Relaxed structures: P63/mmc ScAl3C3(0001) on Fd-3m ZnGa2O4(111)

6 cells of ScAl3C3(0001) on 2 of ZnGa2O4(111), with [01-10] along [1-10]; the film is strained by +1.7% and +1.7% in the plane and −0.6% along its normal. The learned potential PET-MAD placed the film on the substrate, for up to three pairs of terminations. DFT then relaxed up to 6 Å on each side of the interface, with the rest of the substrate held and the rest of the film rigid, and the same atoms of each slab alone.

The interface (54 Al, 54 C, 32 Ga, 64 O, 18 Sc and 16 Zn atoms), relaxed in r2SCAN+rVV10:
238
Lattice="-2.9424 5.0964 0 -8.8272 -5.0964 0 0 0 57.6" pbc="T T F"
Ga -5.886 3.393 6.945
Zn -5.973 -3.449 7.645
Zn -2.861 1.744 7.679
O -2.982 -0.127 7.789
O -7.248 2.604 7.806
O -4.54 2.577 7.798
O -10.18 -2.481 8.007
O -7.443 -2.467 7.964
O -8.798 -0.116 7.965
O -5.845 0.022 8.113
O -0.044 -0.025 8.097
Ga -7.383 -0.867 8.937
Ga -8.789 -3.37 8.956
Ga -10.254 -0.83 8.954
Ga -4.491 -0.826 9.141
Ga -5.906 1.618 9.141
Ga -4.317 4.302 9.169
O -2.935 -1.694 9.988
O -8.808 -1.688 10.094
O -7.503 -4.332 10.233
O -4.504 0.796 10.248
O -5.855 -1.556 10.27
O -7.217 0.804 10.272
O -1.366 0.766 10.273
O -2.961 3.531 10.274
Zn -5.932 -3.425 10.899
Zn -2.898 1.725 10.935
Ga -8.792 -5.076 11.476
Ga -5.921 -0.02 11.502
Zn -8.835 -1.703 12.023
Zn -2.934 -1.694 12.081
O -8.827 -3.553 12.752
O -10.433 -0.772 12.752
O -7.222 -0.772 12.752
O -4.548 -0.772 12.752
O -1.337 -0.772 12.752
O -5.885 1.544 12.752
O -5.885 -3.398 12.861
O -2.942 1.699 12.861
Ga -7.356 -4.247 13.898
Ga -5.885 -1.699 13.898
Ga -7.356 0.849 13.898
Ga -4.414 0.849 13.898
Ga -1.471 0.849 13.898
Ga -2.942 3.398 13.898
O -5.885 0 14.935
O 0 0 14.935
O -7.222 -2.626 15.045
O -4.548 -2.626 15.045
O -8.827 0.155 15.045
O -2.942 0.155 15.045
O -4.279 2.471 15.045
O -1.606 2.471 15.045
Zn -8.827 -1.699 15.7
Zn -2.942 -1.699 15.7
Ga -5.885 -3.398 16.301
Ga -2.942 1.699 16.301
Zn -5.885 0 16.901
Zn 0 0 16.901
O -7.222 -4.169 17.557
O -5.885 -1.854 17.557
O -7.49 0.927 17.557
O -4.279 0.927 17.557
O -1.605 0.927 17.557
O -2.942 3.243 17.557
O -8.827 -1.699 17.666
O -2.942 -1.699 17.666
Ga -7.356 -2.548 18.703
Ga -4.414 -2.548 18.703
Ga -8.827 0 18.703
Ga -2.942 0 18.703
Ga -4.414 2.548 18.703
Ga -1.471 2.548 18.703
O -5.885 -3.398 19.74
O -2.942 1.699 19.74
O -8.827 -3.243 19.849
O -10.164 -0.927 19.849
O -7.49 -0.927 19.849
O -4.279 -0.927 19.849
O -1.605 -0.927 19.849
O -5.885 1.854 19.849
Zn -5.879 0.004 20.49
Zn -0.007 -0.003 20.503
Ga -8.824 -1.691 21.093
Ga -5.87 3.372 21.09
Zn -5.878 -3.371 21.611
Zn -2.952 1.72 21.695
O -10.153 -2.436 22.349
O -2.926 -0.156 22.279
O -7.477 -2.465 22.352
O -7.232 2.6 22.385
O -4.554 2.631 22.388
O -8.827 -0.085 22.466
O -11.755 -0.013 22.5
O -5.906 0.017 22.482
Ga -4.397 -0.803 23.381
Ga -8.891 -3.397 23.492
Ga -7.297 -0.855 23.532
Ga -1.506 -0.825 23.504
Ga -10.31 -0.902 23.568
Ga -5.777 1.714 23.648
Zn -8.786 1.588 24.193
O -2.995 -1.633 24.542
O -8.733 -1.707 24.561
O -4.445 0.711 24.595
O -1.415 0.806 24.597
O -7.534 -4.235 24.681
O -5.866 -1.655 24.66
O -7.167 0.794 24.706
O -2.943 3.496 24.67
Zn -2.975 1.701 25.579
Sc -0.121 -0.039 25.995
Sc -4.254 -0.772 26.217
Sc -7.374 -2.298 26.31
Ga -7.167 1.039 26.662
C -3.237 0.897 27.463
C -9.084 1.117 27.512
C -6.242 -0.633 27.551
C -6.33 2.689 27.655
C -8.996 -2.469 27.773
C -3.17 4.352 27.956
Al -2.214 -0.728 28.222
Al -2.191 2.59 28.174
Al -8.284 -0.644 28.315
Al -5.112 1.1 28.259
Al -8.016 -4.136 28.382
Al -5.303 -2.34 28.373
Al -3.216 4.327 30.073
Al -9.11 -2.445 30.159
C -5.234 -2.374 30.336
C -8.155 -0.687 30.311
Al -6.201 -0.658 30.341
C -2.268 -0.726 30.285
C -5.182 1.01 30.283
C -2.23 2.634 30.305
Al -6.201 2.699 30.261
C -8.103 -4.133 30.35
Al -3.209 0.976 30.387
Al -9.118 1.003 30.492
Al -8.138 -4.107 32.313
Al -5.196 -2.408 32.313
Al -8.138 -0.709 32.313
Al -2.254 -0.709 32.313
Al -5.196 0.99 32.313
Al -2.254 2.689 32.313
C -9.119 -2.407 33.01
C -6.176 -0.708 33.01
C -9.119 0.99 33.01
C -3.234 0.991 33.01
C -6.176 2.689 33.01
C -3.234 4.388 33.01
Sc -7.157 -2.408 34.462
Sc -10.099 -0.709 34.462
Sc -4.215 -0.709 34.462
Sc -7.157 0.99 34.462
Sc -1.272 0.99 34.462
Sc -4.215 2.689 34.462
C -8.137 -4.106 35.916
C -5.194 -2.408 35.916
C -8.137 -0.709 35.916
C -2.252 -0.709 35.916
C -5.194 0.99 35.916
C -2.252 2.689 35.916
Al -9.117 -2.408 36.611
Al -6.175 -0.709 36.611
Al -9.117 0.99 36.611
Al -3.232 0.99 36.611
Al -6.175 2.689 36.611
Al -3.232 4.387 36.611
Al -8.138 -4.107 38.609
C -9.119 -2.408 38.611
Al -5.196 -2.409 38.609
Al -8.138 -0.71 38.609
C -6.177 -0.71 38.611
Al -2.254 -0.71 38.609
C -9.119 0.989 38.611
Al -5.196 0.989 38.609
C -3.234 0.989 38.611
C -6.177 2.688 38.611
Al -2.254 2.688 38.609
C -3.234 4.387 38.611
Al -9.117 -2.408 40.61
Al -6.175 -0.709 40.61
Al -9.117 0.989 40.61
Al -3.232 0.99 40.61
Al -6.175 2.688 40.61
Al -3.232 4.387 40.61
C -8.138 -4.108 41.306
C -5.195 -2.409 41.306
C -8.138 -0.71 41.306
C -2.253 -0.71 41.306
C -5.195 0.989 41.306
C -2.253 2.688 41.306
Sc -7.156 -2.408 42.76
Sc -10.098 -0.709 42.76
Sc -4.214 -0.709 42.76
Sc -7.156 0.99 42.76
Sc -1.271 0.99 42.76
Sc -4.214 2.689 42.76
C -9.119 -2.408 44.215
C -6.177 -0.709 44.215
C -9.119 0.99 44.215
C -3.234 0.99 44.215
C -6.177 2.689 44.215
C -3.234 4.387 44.215
Al -8.138 -4.105 44.91
Al -5.196 -2.406 44.91
Al -8.138 -0.707 44.91
Al -2.253 -0.707 44.91
Al -5.196 0.991 44.91
Al -2.253 2.69 44.91
Al -9.119 -2.41 46.912
C -8.143 -0.704 46.868
Al -6.177 -0.711 46.912
C -5.2 0.994 46.868
Al -3.234 0.988 46.912
C -2.258 2.693 46.868
C -8.139 -4.108 46.965
C -5.197 -2.409 46.965
C -2.254 -0.711 46.965
Al -9.123 0.995 46.967
Al -6.18 2.693 46.967
Al -3.238 4.392 46.967
Al -8.079 -0.817 48.823
Al -5.137 0.881 48.823
Al -2.194 2.58 48.823
Al -8.202 -4 49.061
Al -5.26 -2.301 49.061
Al -2.318 -0.603 49.061
C -9.177 -2.313 49.45
C -6.235 -0.614 49.45
C -3.292 1.085 49.45
C -9.062 0.887 49.661
C -6.119 2.586 49.661
C -3.177 4.285 49.661
Sc -10.034 -0.826 50.687
Sc -7.092 0.873 50.687
Sc -4.149 2.572 50.687

The strained slab of P63/mmc ScAl3C3(0001) alone (54 Al, 54 C and 18 Sc atoms), relaxed in r2SCAN+rVV10:
126
Lattice="-2.9424 5.0964 0 -8.8272 -5.0964 0 0 0 38.4" pbc="T T F"
Sc -7.065 -2.532 7.129
Sc -4.122 -0.833 7.129
Sc -1.18 0.866 7.129
C -9.033 -2.52 8.107
C -6.091 -0.821 8.107
C -3.148 0.877 8.107
C -9.131 1.047 8.332
C -6.189 2.746 8.332
C -3.247 4.445 8.332
Al -8.164 -0.627 8.765
Al -5.222 1.072 8.765
Al -2.28 2.77 8.765
Al -8.04 -4.24 8.972
Al -5.098 -2.542 8.972
Al -2.155 -0.843 8.972
C -8.101 -0.737 10.849
C -5.158 0.962 10.849
C -2.216 2.661 10.849
C -8.104 -4.128 10.941
Al -9.082 -2.434 10.889
C -5.162 -2.429 10.941
Al -6.14 -0.735 10.889
C -2.219 -0.731 10.941
Al -9.083 0.965 10.9
Al -3.198 0.964 10.889
Al -6.141 2.664 10.9
Al -3.199 4.363 10.9
Al -8.102 -4.131 12.901
Al -5.16 -2.432 12.901
Al -8.102 -0.734 12.901
Al -2.217 -0.734 12.901
Al -5.16 0.965 12.901
Al -2.217 2.664 12.901
C -9.082 -2.432 13.599
C -6.14 -0.733 13.599
C -9.082 0.966 13.599
C -3.198 0.966 13.599
C -6.14 2.665 13.599
C -3.198 4.364 13.599
Sc -7.121 -2.432 15.051
Sc -10.063 -0.733 15.051
Sc -4.178 -0.733 15.051
Sc -7.121 0.966 15.051
Sc -1.236 0.966 15.051
Sc -4.178 2.664 15.051
C -8.101 -4.131 16.505
C -5.158 -2.432 16.505
C -8.101 -0.733 16.505
C -2.216 -0.733 16.505
C -5.158 0.966 16.505
C -2.216 2.664 16.505
Al -9.081 -2.432 17.2
Al -6.138 -0.733 17.2
Al -9.081 0.965 17.2
Al -3.196 0.965 17.2
Al -6.138 2.664 17.2
Al -3.196 4.363 17.2
Al -8.102 -4.132 19.198
C -9.083 -2.433 19.199
Al -5.16 -2.433 19.198
Al -8.102 -0.734 19.198
C -6.14 -0.734 19.199
Al -2.217 -0.734 19.198
C -9.083 0.965 19.199
Al -5.16 0.964 19.198
C -3.198 0.965 19.199
C -6.14 2.664 19.199
Al -2.217 2.663 19.198
C -3.198 4.362 19.199
Al -9.081 -2.433 21.198
Al -6.138 -0.734 21.198
Al -9.081 0.965 21.198
Al -3.196 0.965 21.198
Al -6.138 2.664 21.198
Al -3.196 4.363 21.198
C -8.102 -4.132 21.895
C -5.159 -2.433 21.895
C -8.101 -0.734 21.895
C -2.217 -0.735 21.895
C -5.159 0.964 21.895
C -2.217 2.663 21.895
Sc -7.12 -2.432 23.348
Sc -10.062 -0.733 23.348
Sc -4.177 -0.733 23.348
Sc -7.12 0.966 23.348
Sc -1.235 0.966 23.348
Sc -4.177 2.664 23.348
C -9.083 -2.432 24.803
C -6.14 -0.733 24.803
C -9.083 0.965 24.803
C -3.198 0.965 24.803
C -6.14 2.664 24.803
C -3.198 4.363 24.803
Al -8.102 -4.129 25.498
Al -5.159 -2.431 25.498
Al -8.102 -0.732 25.498
Al -2.217 -0.732 25.498
Al -5.159 0.967 25.498
Al -2.217 2.666 25.498
Al -9.083 -2.434 27.5
C -8.107 -0.729 27.456
Al -6.141 -0.735 27.5
C -5.164 0.97 27.456
Al -3.198 0.964 27.5
C -2.222 2.669 27.456
C -8.103 -4.133 27.553
C -5.161 -2.434 27.553
C -2.218 -0.735 27.553
Al -9.086 0.97 27.555
Al -6.144 2.669 27.555
Al -3.202 4.368 27.555
Al -8.043 -0.842 29.411
Al -5.1 0.857 29.411
Al -2.158 2.556 29.411
Al -8.166 -4.025 29.649
Al -5.224 -2.326 29.649
Al -2.281 -0.627 29.649
C -9.141 -2.337 30.039
C -6.198 -0.638 30.039
C -3.256 1.061 30.039
C -9.025 0.863 30.25
C -6.083 2.562 30.25
C -3.14 4.261 30.25
Sc -9.998 -0.85 31.276
Sc -7.056 0.848 31.276
Sc -4.113 2.547 31.276
